Relaxed structures from a DFT study of the reaction PH2C(CH3)3(g) → PHC(CH3)3* + H* (dissociative adsorption; PHC(CH3)3 goes to the In atom and H to the P atom) at the two atoms of one dimer (bare In and bare P) on clean InP(001)-2×4 with mixed dimers

They can include metastable forms and reference structures, such as a clean host or a free molecule. Learned potentials proposed many of the starting structures, and made any amorphous part.

A slab (C4H35In50P51), relaxed in r2SCAN+rVV10 with the first 56 atoms held:
140
Lattice="16.6476 0 0 0 16.6476 0 0 0 27.5" pbc="T T F"
H 0.994 0 6
H 3.168 0 6
H 7.33 0 6
H 9.317 0 6
H 11.492 0 6
H 15.654 0 6
H 3.168 4.162 6
H 5.155 4.162 6
H 7.33 4.162 6
H 11.492 4.162 6
H 13.479 4.162 6
H 15.654 4.162 6
H 0.994 8.324 6
H 3.168 8.324 6
H 7.33 8.324 6
H 9.317 8.324 6
H 11.492 8.324 6
H 15.654 8.324 6
H 3.168 12.486 6
H 5.155 12.486 6
H 7.33 12.486 6
H 11.492 12.486 6
H 13.479 12.486 6
H 15.654 12.486 6
P 2.081 0 6.929
P 6.243 0 6.929
P 10.405 0 6.929
P 14.567 0 6.929
P 2.081 4.162 6.929
P 6.243 4.162 6.929
P 10.405 4.162 6.929
P 14.567 4.162 6.929
P 2.081 8.324 6.929
P 6.243 8.324 6.929
P 10.405 8.324 6.929
P 14.567 8.324 6.929
P 2.081 12.486 6.929
P 6.243 12.486 6.929
P 10.405 12.486 6.929
P 14.567 12.486 6.929
In 2.081 2.081 8.4
In 6.243 2.081 8.4
In 10.405 2.081 8.4
In 14.567 2.081 8.4
In 2.081 6.243 8.4
In 6.243 6.243 8.4
In 10.405 6.243 8.4
In 14.567 6.243 8.4
In 2.081 10.405 8.4
In 6.243 10.405 8.4
In 10.405 10.405 8.4
In 14.567 10.405 8.4
In 2.081 14.567 8.4
In 6.243 14.567 8.4
In 10.405 14.567 8.4
In 14.567 14.567 8.4
P 4.174 2.076 9.845
P 12.514 2.065 9.847
P 8.341 6.2 9.834
P 4.177 10.391 9.843
P 12.515 10.39 9.847
P 8.342 14.524 9.834
P 0.02 2.114 9.926
P 8.342 2.152 9.872
P 0.021 6.205 9.945
P 4.175 6.243 9.85
P 12.516 6.257 9.863
P 0.02 10.436 9.926
P 8.343 10.469 9.872
P 0.022 14.53 9.943
P 4.172 14.575 9.86
P 12.515 14.576 9.863
In 8.373 8.314 11.246
In 8.373 16.643 11.24
In 4.222 0.014 11.297
In 12.639 0.009 11.309
In 12.505 4.148 11.319
In 4.209 4.156 11.332
In 4.232 8.319 11.289
In 12.646 8.337 11.311
In 4.21 12.469 11.32
In 12.505 12.469 11.323
In 0.047 0.007 11.416
In 8.395 4.208 11.404
In 0.054 8.331 11.42
In 8.409 12.526 11.397
In 0.09 4.146 11.501
In 0.084 12.471 11.496
P 6.311 8.244 12.719
P 10.493 8.256 12.659
P 6.312 16.579 12.713
P 10.487 16.58 12.66
P 6.3 4.224 12.849
P 6.308 12.535 12.831
P 2.177 0.06 12.925
P 10.452 4.211 12.875
P 2.209 8.379 12.882
P 14.558 12.416 12.947
P 10.455 12.53 12.884
P 14.625 0.054 12.992
P 2.216 4.106 12.982
P 14.554 4.106 12.952
P 14.626 8.367 13.004
P 2.2 12.43 12.998
In 13.507 6.241 13.946
In 3.212 14.594 13.928
In 13.563 14.567 13.934
In 3.426 2.058 14.125
In 13.336 2.065 14.13
In 3.068 6.274 14.118
In 3.427 10.366 14.1
In 13.331 10.385 14.144
In 6.46 2.03 14.167
In 10.298 2 14.158
In 6.449 10.349 14.164
In 10.275 10.314 14.16
In 10.678 6.305 14.444
In 6.023 14.592 14.445
In 10.745 14.627 14.438
In 5.907 6.274 14.452
H 16.452 6.367 14.715
In 8.279 7.425 15.462
H 0.186 9.109 15.506
In 8.376 15.767 15.469
P 0.844 6.252 15.668
P 8.383 1.659 15.823
P 8.363 9.97 15.823
H 0.445 5.028 16.255
H 14.904 7.666 16.341
H 1.764 8.988 16.304
C 0.685 8.885 16.453
C 0.333 7.486 16.965
C 15.478 7.386 17.229
H 0.374 9.629 17.192
H 15.182 6.379 17.532
H 2.206 7.19 18.049
H 15.201 8.074 18.033
C 1.129 7.168 18.233
H 0.868 6.187 18.636
H 0.904 7.915 18.998

A slab (C4H35In50P51), relaxed in r2SCAN+rVV10 with the first 56 atoms held:
140
Lattice="16.6476 0 0 0 16.6476 0 0 0 27.5" pbc="T T F"
H 0.994 0 6
H 3.168 0 6
H 7.33 0 6
H 9.317 0 6
H 11.492 0 6
H 15.654 0 6
H 3.168 4.162 6
H 5.155 4.162 6
H 7.33 4.162 6
H 11.492 4.162 6
H 13.479 4.162 6
H 15.654 4.162 6
H 0.994 8.324 6
H 3.168 8.324 6
H 7.33 8.324 6
H 9.317 8.324 6
H 11.492 8.324 6
H 15.654 8.324 6
H 3.168 12.486 6
H 5.155 12.486 6
H 7.33 12.486 6
H 11.492 12.486 6
H 13.479 12.486 6
H 15.654 12.486 6
P 2.081 0 6.929
P 6.243 0 6.929
P 10.405 0 6.929
P 14.567 0 6.929
P 2.081 4.162 6.929
P 6.243 4.162 6.929
P 10.405 4.162 6.929
P 14.567 4.162 6.929
P 2.081 8.324 6.929
P 6.243 8.324 6.929
P 10.405 8.324 6.929
P 14.567 8.324 6.929
P 2.081 12.486 6.929
P 6.243 12.486 6.929
P 10.405 12.486 6.929
P 14.567 12.486 6.929
In 2.081 2.081 8.4
In 6.243 2.081 8.4
In 10.405 2.081 8.4
In 14.567 2.081 8.4
In 2.081 6.243 8.4
In 6.243 6.243 8.4
In 10.405 6.243 8.4
In 14.567 6.243 8.4
In 2.081 10.405 8.4
In 6.243 10.405 8.4
In 10.405 10.405 8.4
In 14.567 10.405 8.4
In 2.081 14.567 8.4
In 6.243 14.567 8.4
In 10.405 14.567 8.4
In 14.567 14.567 8.4
P 4.174 2.072 9.845
P 12.514 2.064 9.845
P 8.342 6.2 9.832
P 4.173 10.384 9.847
P 12.513 10.396 9.843
P 8.342 14.524 9.834
P 0.023 2.116 9.928
P 8.344 2.148 9.868
P 0.023 6.207 9.946
P 4.171 6.248 9.862
P 12.514 6.257 9.857
P 0.023 10.432 9.929
P 8.344 10.474 9.868
P 0.023 14.529 9.944
P 4.173 14.571 9.86
P 12.516 14.579 9.863
In 8.374 8.319 11.238
In 8.377 16.642 11.24
In 4.225 0.01 11.296
In 12.642 0.012 11.31
In 4.21 4.15 11.334
In 12.505 4.148 11.311
In 4.208 8.322 11.314
In 12.633 8.34 11.3
In 4.211 12.464 11.321
In 12.505 12.472 11.322
In 0.049 0.008 11.416
In 8.409 4.202 11.395
In 0.05 8.329 11.428
In 8.41 12.527 11.397
In 0.094 4.15 11.502
In 0.089 12.469 11.497
P 6.313 8.261 12.706
P 10.488 8.251 12.658
P 6.315 16.577 12.713
P 10.49 16.581 12.66
P 6.315 4.213 12.831
P 6.31 12.537 12.834
P 2.181 0.058 12.927
P 14.552 4.11 12.934
P 10.46 4.213 12.874
P 2.182 8.373 12.943
P 14.559 12.42 12.944
P 10.456 12.529 12.883
P 14.629 0.058 12.992
P 2.217 4.097 12.998
P 14.61 8.377 12.978
P 2.206 12.421 13
In 13.527 6.251 13.933
In 3.213 14.588 13.925
In 13.566 14.571 13.933
In 3.437 2.048 14.131
In 13.343 2.072 14.128
In 3.105 6.258 14.075
In 3.437 10.366 14.131
In 13.334 10.387 14.132
In 6.478 2.03 14.159
In 10.303 2.002 14.156
In 10.292 10.312 14.16
In 6.473 10.352 14.164
In 5.931 6.275 14.41
In 6.024 14.593 14.448
In 10.748 14.625 14.436
In 10.702 6.303 14.451
H 16.553 4.542 15.321
H 16.216 7.093 15.3
In 8.295 7.418 15.447
In 8.38 15.766 15.468
P 8.391 1.658 15.823
P 8.38 9.962 15.824
C 16.421 4.564 16.405
C 16.084 7.053 16.384
P 2.002 6.144 16.538
H 15.358 4.413 16.615
H 15.017 6.927 16.601
H 0.323 3.723 16.835
H 16.387 8.021 16.792
C 0.22 5.898 17.01
H 2.651 5.136 17.287
H 2.378 7.248 17.337
C 0.055 5.887 18.528
H 15.647 5.742 18.775
H 0.622 5.076 18.987
H 0.378 6.829 18.975

A slab (C4H35In50P51), relaxed in r2SCAN+rVV10 with the first 56 atoms held:
140
Lattice="16.6476 0 0 0 16.6476 0 0 0 27.5" pbc="T T F"
H 0.994 0 6
H 3.168 0 6
H 7.33 0 6
H 9.317 0 6
H 11.492 0 6
H 15.654 0 6
H 3.168 4.162 6
H 5.155 4.162 6
H 7.33 4.162 6
H 11.492 4.162 6
H 13.479 4.162 6
H 15.654 4.162 6
H 0.994 8.324 6
H 3.168 8.324 6
H 7.33 8.324 6
H 9.317 8.324 6
H 11.492 8.324 6
H 15.654 8.324 6
H 3.168 12.486 6
H 5.155 12.486 6
H 7.33 12.486 6
H 11.492 12.486 6
H 13.479 12.486 6
H 15.654 12.486 6
P 2.081 0 6.929
P 6.243 0 6.929
P 10.405 0 6.929
P 14.567 0 6.929
P 2.081 4.162 6.929
P 6.243 4.162 6.929
P 10.405 4.162 6.929
P 14.567 4.162 6.929
P 2.081 8.324 6.929
P 6.243 8.324 6.929
P 10.405 8.324 6.929
P 14.567 8.324 6.929
P 2.081 12.486 6.929
P 6.243 12.486 6.929
P 10.405 12.486 6.929
P 14.567 12.486 6.929
In 2.081 2.081 8.4
In 6.243 2.081 8.4
In 10.405 2.081 8.4
In 14.567 2.081 8.4
In 2.081 6.243 8.4
In 6.243 6.243 8.4
In 10.405 6.243 8.4
In 14.567 6.243 8.4
In 2.081 10.405 8.4
In 6.243 10.405 8.4
In 10.405 10.405 8.4
In 14.567 10.405 8.4
In 2.081 14.567 8.4
In 6.243 14.567 8.4
In 10.405 14.567 8.4
In 14.567 14.567 8.4
P 4.174 2.072 9.843
P 12.515 2.068 9.848
P 8.342 6.2 9.834
P 4.176 10.39 9.842
P 12.514 10.389 9.847
P 8.342 14.524 9.835
P 0.02 2.116 9.926
P 8.343 2.152 9.872
P 0.022 6.205 9.946
P 4.174 6.243 9.853
P 12.516 6.255 9.861
P 0.02 10.437 9.925
P 8.343 10.47 9.871
P 0.022 14.53 9.944
P 4.172 14.573 9.859
P 12.515 14.577 9.862
In 8.373 8.315 11.245
In 8.373 16.643 11.24
In 4.223 0.012 11.297
In 12.638 0.011 11.308
In 4.213 4.151 11.33
In 12.507 4.151 11.322
In 4.228 8.32 11.292
In 12.641 8.333 11.309
In 4.21 12.468 11.319
In 12.503 12.47 11.321
In 0.047 0.009 11.414
In 8.4 4.207 11.405
In 0.048 8.333 11.418
In 8.408 12.525 11.398
In 0.088 4.147 11.505
In 0.085 12.471 11.496
P 6.31 8.25 12.717
P 10.491 8.252 12.661
P 6.313 16.579 12.714
P 10.487 16.579 12.66
P 6.303 4.223 12.846
P 6.307 12.537 12.834
P 2.178 0.057 12.924
P 10.456 4.212 12.878
P 2.2 8.382 12.889
P 14.558 12.42 12.944
P 10.455 12.529 12.884
P 14.626 0.054 12.99
P 2.217 4.095 12.979
P 14.556 4.112 12.958
P 14.622 8.369 12.996
P 2.202 12.427 12.997
In 3.212 14.592 13.929
In 13.565 14.569 13.934
In 13.518 6.25 13.956
In 3.433 2.051 14.121
In 13.337 2.065 14.126
In 3.057 6.269 14.088
In 3.431 10.368 14.109
In 13.33 10.386 14.132
In 6.467 2.03 14.165
In 10.302 1.999 14.159
In 10.28 10.312 14.161
In 6.46 10.351 14.164
In 5.892 6.277 14.44
In 6.024 14.594 14.448
In 10.747 14.626 14.438
In 10.682 6.304 14.453
H 16.519 5.821 15.503
In 8.271 7.417 15.458
H 0.83 8.997 15.476
In 8.379 15.768 15.471
P 8.387 1.659 15.825
P 8.368 9.964 15.825
H 15.864 8.434 15.897
P 1.152 6.163 15.998
C 0.188 8.714 16.313
H 1.312 5.082 16.896
H 2.832 8.347 16.973
H 0.046 9.59 16.951
C 0.793 7.58 17.145
C 2.132 8.018 17.747
H 15.518 6.805 17.817
C 16.465 7.149 18.239
H 2.607 7.213 18.313
H 1.966 8.855 18.429
H 0.232 6.35 18.857
H 16.251 8.003 18.89
